Relaxed structures from a DFT study of Nb(CH3)Cl2 adsorbed on Si-terminated NbSi2(10-12)

They can include metastable forms and reference structures, such as a clean host or a free molecule. Learned potentials proposed many of the starting structures, and made any amorphous part.

A slab (CCl2H3Nb28Si60), relaxed in rev-vdW-DF2 with the first 45 atoms held:
94
Lattice="14.3393 0 0 -4.658 10.7008 0 0 0 25" pbc="T T F"
Si 10.837 1.617 6
Si 6.56 2.243 6.037
Si -0.275 5.184 6
Si 9.787 5.81 6.037
Si 2.952 8.751 6
Si -1.325 9.377 6.037
Si 13.782 0.504 6.487
Si 2.67 4.071 6.487
Si 5.897 7.638 6.487
Nb 8.364 0.541 6.881
Si 4.105 1.081 6.863
Nb 11.592 4.108 6.881
Si 7.332 4.648 6.863
Nb 0.479 7.674 6.881
Si 10.559 8.215 6.863
Nb 0.284 2.986 7.313
Nb 3.511 6.553 7.313
Nb 6.738 10.12 7.313
Nb 1.702 0.082 7.744
Nb 4.929 3.648 7.744
Nb 8.156 7.215 7.744
Si 9.119 3.031 7.763
Si -1.993 6.598 7.763
Si 1.234 10.165 7.763
Si 12.238 1.901 8.138
Si 1.126 5.468 8.138
Si 4.353 9.035 8.138
Si 6.803 2.023 8.588
Si 2.526 2.649 8.626
Si 10.03 5.59 8.588
Si 5.753 6.216 8.626
Si -1.082 9.157 8.588
Si 8.981 9.783 8.626
Si 9.748 0.911 9.076
Si -1.364 4.478 9.076
Si 1.863 8.045 9.076
Nb 4.331 0.947 9.47
Si 0.071 1.487 9.451
Nb 7.558 4.514 9.47
Si 3.298 5.054 9.451
Nb 10.785 8.081 9.47
Si 6.525 8.621 9.451
Nb 10.589 3.393 9.901
Nb -0.523 6.96 9.901
Nb 2.704 10.526 9.901
Si 5.078 3.42 10.309
Nb 0.893 4.048 10.322
Si 8.291 6.985 10.314
Nb 4.111 7.631 10.316
Si -2.79 10.578 10.318
Nb 12.02 0.534 10.44
Si 8.182 2.307 10.698
Si 11.443 5.864 10.744
Si 0.336 9.443 10.742
Si 1.724 6.621 11.146
Si 9.286 9.554 11.102
Si 2.745 2.432 11.233
Si 12.872 3.135 11.178
Si 5.953 5.991 11.231
Si 4.969 10.22 11.214
Si 5.698 1.343 11.69
Si 8.958 4.9 11.723
Si -2.132 8.461 11.662
Nb 0.358 1.38 12.02
Nb 3.546 4.931 12.013
Si 10.293 1.902 12.112
Si -0.68 5.434 12.082
Nb 6.736 8.481 12.055
Si 2.568 9.047 12.226
Nb 3.351 0.212 12.409
Nb 6.576 3.773 12.391
Nb 9.765 7.375 12.41
Nb 7.933 0.892 12.876
Si 4.348 7.384 12.945
Si 1.16 3.842 13.03
Nb 11.226 4.446 12.962
Nb 0.084 7.995 12.961
Si 12.405 1.915 13.196
Si 4.166 2.641 13.216
Si 7.4 6.177 13.208
Si 8.24 10.291 13.183
Si -3.647 9.787 13.272
Si 1.921 6.21 13.524
Si 8.856 3.292 13.589
Si -2.383 6.934 13.576
Si 4.86 9.719 13.604
Si 1.01 10.495 13.586
Nb -0.413 5.639 14.664
H -0.221 8.741 15.069
Cl 12.031 4.154 15.38
C -0.1 7.711 15.496
H 0.815 7.726 16.103
H -0.986 7.633 16.155
Cl 0.76 4.842 16.571

A slab (CCl2H3Nb28Si60), relaxed in rev-vdW-DF2 with the first 45 atoms held:
94
Lattice="14.3393 0 0 -4.658 10.7008 0 0 0 25" pbc="T T F"
Si 10.837 1.617 6
Si 6.56 2.243 6.037
Si -0.275 5.184 6
Si 9.787 5.81 6.037
Si 2.952 8.751 6
Si -1.325 9.377 6.037
Si 13.782 0.504 6.487
Si 2.67 4.071 6.487
Si 5.897 7.638 6.487
Nb 8.364 0.541 6.881
Si 4.105 1.081 6.863
Nb 11.592 4.108 6.881
Si 7.332 4.648 6.863
Nb 0.479 7.674 6.881
Si 10.559 8.215 6.863
Nb 0.284 2.986 7.313
Nb 3.511 6.553 7.313
Nb 6.738 10.12 7.313
Nb 1.702 0.082 7.744
Nb 4.929 3.648 7.744
Nb 8.156 7.215 7.744
Si 9.119 3.031 7.763
Si -1.993 6.598 7.763
Si 1.234 10.165 7.763
Si 12.238 1.901 8.138
Si 1.126 5.468 8.138
Si 4.353 9.035 8.138
Si 6.803 2.023 8.588
Si 2.526 2.649 8.626
Si 10.03 5.59 8.588
Si 5.753 6.216 8.626
Si -1.082 9.157 8.588
Si 8.981 9.783 8.626
Si 9.748 0.911 9.076
Si -1.364 4.478 9.076
Si 1.863 8.045 9.076
Nb 4.331 0.947 9.47
Si 0.071 1.487 9.451
Nb 7.558 4.514 9.47
Si 3.298 5.054 9.451
Nb 10.785 8.081 9.47
Si 6.525 8.621 9.451
Nb 10.589 3.393 9.901
Nb -0.523 6.96 9.901
Nb 2.704 10.526 9.901
Si 5.078 3.42 10.311
Nb 0.892 4.049 10.325
Si 8.291 6.984 10.316
Nb 4.111 7.63 10.318
Si -2.789 10.577 10.318
Nb 12.019 0.53 10.438
Si 8.179 2.305 10.697
Si 11.44 5.861 10.742
Si 0.339 9.442 10.737
Si 9.288 9.553 11.101
Si 2.742 2.432 11.235
Si 12.874 3.142 11.183
Si 5.952 5.992 11.234
Si 1.726 6.63 11.155
Si 4.966 10.221 11.217
Si 5.701 1.343 11.689
Si 8.959 4.898 11.727
Si -2.131 8.461 11.661
Nb 0.354 1.375 12.017
Nb 3.542 4.931 12.011
Si 10.283 1.904 12.11
Si -0.678 5.447 12.091
Nb 6.735 8.482 12.054
Si 2.562 9.058 12.229
Nb 3.351 0.215 12.409
Nb 6.577 3.775 12.393
Nb 9.766 7.374 12.412
Nb 7.932 0.897 12.884
Si 4.33 7.391 12.946
Nb 0.093 8.024 12.945
Si 1.133 3.838 13.039
Nb 11.231 4.446 12.958
Si 12.394 1.891 13.173
Si 4.172 2.643 13.211
Si 7.4 6.178 13.209
Si 8.253 10.272 13.188
Si -3.641 9.785 13.276
Si 1.913 6.175 13.54
Si 8.861 3.297 13.604
Si -2.379 6.921 13.576
Si 4.864 9.722 13.607
Si 0.999 10.507 13.601
Nb -0.409 5.656 14.691
Cl 12.17 4.039 15.352
Cl 0.031 7.962 15.558
H 0.769 3.959 16.556
C 0.586 5.047 16.568
H 1.527 5.571 16.786
H -0.128 5.27 17.382

A slab (CCl2H3Nb28Si60), relaxed in rev-vdW-DF2 with the first 45 atoms held:
94
Lattice="14.3393 0 0 -4.658 10.7008 0 0 0 25" pbc="T T F"
Si 10.837 1.617 6
Si 6.56 2.243 6.037
Si -0.275 5.184 6
Si 9.787 5.81 6.037
Si 2.952 8.751 6
Si -1.325 9.377 6.037
Si 13.782 0.504 6.487
Si 2.67 4.071 6.487
Si 5.897 7.638 6.487
Nb 8.364 0.541 6.881
Si 4.105 1.081 6.863
Nb 11.592 4.108 6.881
Si 7.332 4.648 6.863
Nb 0.479 7.674 6.881
Si 10.559 8.215 6.863
Nb 0.284 2.986 7.313
Nb 3.511 6.553 7.313
Nb 6.738 10.12 7.313
Nb 1.702 0.082 7.744
Nb 4.929 3.648 7.744
Nb 8.156 7.215 7.744
Si 9.119 3.031 7.763
Si -1.993 6.598 7.763
Si 1.234 10.165 7.763
Si 12.238 1.901 8.138
Si 1.126 5.468 8.138
Si 4.353 9.035 8.138
Si 6.803 2.023 8.588
Si 2.526 2.649 8.626
Si 10.03 5.59 8.588
Si 5.753 6.216 8.626
Si -1.082 9.157 8.588
Si 8.981 9.783 8.626
Si 9.748 0.911 9.076
Si -1.364 4.478 9.076
Si 1.863 8.045 9.076
Nb 4.331 0.947 9.47
Si 0.071 1.487 9.451
Nb 7.558 4.514 9.47
Si 3.298 5.054 9.451
Nb 10.785 8.081 9.47
Si 6.525 8.621 9.451
Nb 10.589 3.393 9.901
Nb -0.523 6.96 9.901
Nb 2.704 10.526 9.901
Nb 12.005 0.503 10.304
Si 5.074 3.422 10.299
Nb 0.876 4.064 10.305
Nb 4.116 7.619 10.325
Si -2.797 10.563 10.325
Si 8.337 7.01 10.355
Si 8.237 2.294 10.704
Si 11.449 5.856 10.74
Si 0.343 9.436 10.698
Si 6.016 5.999 11.082
Si 12.82 3.073 11.161
Si 1.729 6.606 11.159
Si 4.965 10.172 11.182
Si 2.726 2.457 11.266
Si 9.119 9.564 11.26
Si 5.71 1.326 11.694
Si 8.957 4.946 11.687
Si -2.119 8.44 11.653
Nb 0.305 1.418 12.032
Nb 3.606 4.958 12.075
Nb 6.733 8.466 12.058
Si 10.456 1.922 12.222
Si -0.651 5.451 12.224
Si 2.514 9.045 12.153
Nb 3.387 0.22 12.384
Nb 6.569 3.749 12.368
Nb 9.877 7.385 12.43
Nb 7.96 0.834 12.815
Si 12.206 0.233 12.937
Si 1.21 3.854 12.937
Nb 0.1 8.024 12.856
Nb 11.175 4.49 13.012
Si 4.288 7.451 13.001
Si -3.583 9.859 13.047
Si 4.223 2.607 13.221
Si 6.166 6.056 13.445
Si 12.881 2.626 13.552
Si 1.832 6.293 13.58
Si -2.117 6.913 13.59
Si 4.926 9.754 13.607
Si 1.047 10.43 13.614
Si 8.758 3.07 13.683
Nb 8.53 5.494 14.284
Cl 9.154 7.825 14.869
Cl 10.707 4.909 15.508
C 7.511 5.503 16.29
H 6.94 4.564 16.378
H 6.837 6.347 16.491
H 8.305 5.501 17.053

A slab (CCl2H3Nb28Si60), relaxed in rev-vdW-DF2 with the first 45 atoms held:
94
Lattice="14.3393 0 0 -4.658 10.7008 0 0 0 25" pbc="T T F"
Si 10.837 1.617 6
Si 6.56 2.243 6.037
Si -0.275 5.184 6
Si 9.787 5.81 6.037
Si 2.952 8.751 6
Si -1.325 9.377 6.037
Si 13.782 0.504 6.487
Si 2.67 4.071 6.487
Si 5.897 7.638 6.487
Nb 8.364 0.541 6.881
Si 4.105 1.081 6.863
Nb 11.592 4.108 6.881
Si 7.332 4.648 6.863
Nb 0.479 7.674 6.881
Si 10.559 8.215 6.863
Nb 0.284 2.986 7.313
Nb 3.511 6.553 7.313
Nb 6.738 10.12 7.313
Nb 1.702 0.082 7.744
Nb 4.929 3.648 7.744
Nb 8.156 7.215 7.744
Si 9.119 3.031 7.763
Si -1.993 6.598 7.763
Si 1.234 10.165 7.763
Si 12.238 1.901 8.138
Si 1.126 5.468 8.138
Si 4.353 9.035 8.138
Si 6.803 2.023 8.588
Si 2.526 2.649 8.626
Si 10.03 5.59 8.588
Si 5.753 6.216 8.626
Si -1.082 9.157 8.588
Si 8.981 9.783 8.626
Si 9.748 0.911 9.076
Si -1.364 4.478 9.076
Si 1.863 8.045 9.076
Nb 4.331 0.947 9.47
Si 0.071 1.487 9.451
Nb 7.558 4.514 9.47
Si 3.298 5.054 9.451
Nb 10.785 8.081 9.47
Si 6.525 8.621 9.451
Nb 10.589 3.393 9.901
Nb -0.523 6.96 9.901
Nb 2.704 10.526 9.901
Nb 11.996 0.496 10.318
Si 5.096 3.443 10.318
Si 8.305 6.987 10.311
Nb 4.119 7.616 10.325
Si -2.821 10.551 10.316
Nb 0.907 4.098 10.439
Si 8.224 2.308 10.737
Si 11.406 5.872 10.698
Si 0.328 9.428 10.742
Si 2.833 2.418 11.101
Si 12.851 3.087 11.217
Si 5.969 5.999 11.235
Si 1.762 6.709 11.182
Si 9.179 9.559 11.234
Si 4.953 10.196 11.154
Si 5.754 1.327 11.661
Si 8.928 4.91 11.689
Si -2.153 8.465 11.727
Nb 3.581 4.942 12.016
Nb 6.77 8.498 12.011
Nb 0.281 1.349 12.054
Si -0.828 5.471 12.11
Si 2.548 9.014 12.091
Si 10.447 1.924 12.229
Nb 3.312 0.24 12.412
Nb 6.579 3.782 12.409
Nb 9.804 7.342 12.393
Si 12.215 0.258 12.946
Nb 7.979 0.89 12.946
Nb 11.159 4.464 12.884
Si 4.36 7.407 13.039
Nb 0.119 8.013 12.958
Si 1.796 3.142 13.188
Si 1.282 5.461 13.175
Si 7.399 6.21 13.212
Si -3.711 9.745 13.209
Si 4.242 2.652 13.276
Si 5.141 9.744 13.54
Si 12.749 2.589 13.607
Si 8.884 3.373 13.601
Si -2.252 6.864 13.603
Si 0.848 10.488 13.576
Nb 2.817 9.221 14.691
Cl 1.049 7.613 15.355
Cl 7.916 0.825 15.56
H 3.987 7.517 16.545
C 3.811 8.606 16.566
H 4.756 9.122 16.78
H 3.102 8.825 17.386

A slab (CCl2H3Nb28Si60), relaxed in rev-vdW-DF2 with the first 45 atoms held:
94
Lattice="14.3393 0 0 -4.658 10.7008 0 0 0 25" pbc="T T F"
Si 10.837 1.617 6
Si 6.56 2.243 6.037
Si -0.275 5.184 6
Si 9.787 5.81 6.037
Si 2.952 8.751 6
Si -1.325 9.377 6.037
Si 13.782 0.504 6.487
Si 2.67 4.071 6.487
Si 5.897 7.638 6.487
Nb 8.364 0.541 6.881
Si 4.105 1.081 6.863
Nb 11.592 4.108 6.881
Si 7.332 4.648 6.863
Nb 0.479 7.674 6.881
Si 10.559 8.215 6.863
Nb 0.284 2.986 7.313
Nb 3.511 6.553 7.313
Nb 6.738 10.12 7.313
Nb 1.702 0.082 7.744
Nb 4.929 3.648 7.744
Nb 8.156 7.215 7.744
Si 9.119 3.031 7.763
Si -1.993 6.598 7.763
Si 1.234 10.165 7.763
Si 12.238 1.901 8.138
Si 1.126 5.468 8.138
Si 4.353 9.035 8.138
Si 6.803 2.023 8.588
Si 2.526 2.649 8.626
Si 10.03 5.59 8.588
Si 5.753 6.216 8.626
Si -1.082 9.157 8.588
Si 8.981 9.783 8.626
Si 9.748 0.911 9.076
Si -1.364 4.478 9.076
Si 1.863 8.045 9.076
Nb 4.331 0.947 9.47
Si 0.071 1.487 9.451
Nb 7.558 4.514 9.47
Si 3.298 5.054 9.451
Nb 10.785 8.081 9.47
Si 6.525 8.621 9.451
Nb 10.589 3.393 9.901
Nb -0.523 6.96 9.901
Nb 2.704 10.526 9.901
Nb 12.001 0.484 10.321
Si 5.087 3.43 10.325
Nb 0.892 4.068 10.303
Si 8.305 6.99 10.305
Nb 4.103 7.629 10.306
Si -2.778 10.58 10.353
Si 8.227 2.303 10.698
Si 11.464 5.859 10.704
Si 0.334 9.42 10.748
Si 9.242 9.556 11.076
Si 12.849 3.035 11.181
Si 1.711 6.644 11.166
Si 4.954 10.172 11.159
Si 2.665 2.43 11.256
Si 5.955 6.024 11.264
Si 5.763 1.309 11.652
Si 8.937 4.896 11.696
Si -2.16 8.517 11.681
Nb 3.53 4.985 12.032
Nb 0.274 1.332 12.056
Nb 6.83 8.524 12.071
Si 10.4 1.905 12.15
Si -0.653 5.476 12.199
Si 2.578 9.014 12.216
Nb 3.412 0.251 12.434
Nb 6.613 3.788 12.385
Nb 9.803 7.318 12.386
Nb 11.188 4.391 12.814
Nb 7.985 0.888 12.853
Si 1.089 3.782 12.941
Si 4.442 7.414 12.941
Si 12.164 0.303 13.001
Si 4.299 2.73 13.046
Nb 0.039 8.055 13.03
Si 7.448 6.176 13.223
Si 9.426 9.639 13.42
Si 12.79 2.597 13.606
Si 8.931 3.295 13.611
Si 1.714 6.138 13.55
Si 5.065 9.862 13.579
Si 1.115 10.477 13.573
Si -2.327 6.602 13.683
Nb -2.489 9.015 14.28
Cl 2.682 0.714 14.852
H 0.481 8.003 15.247
C -0.49 8.542 15.389
H -0.24 9.502 15.866
H -1.015 7.895 16.112
Cl -3.655 8.85 16.383
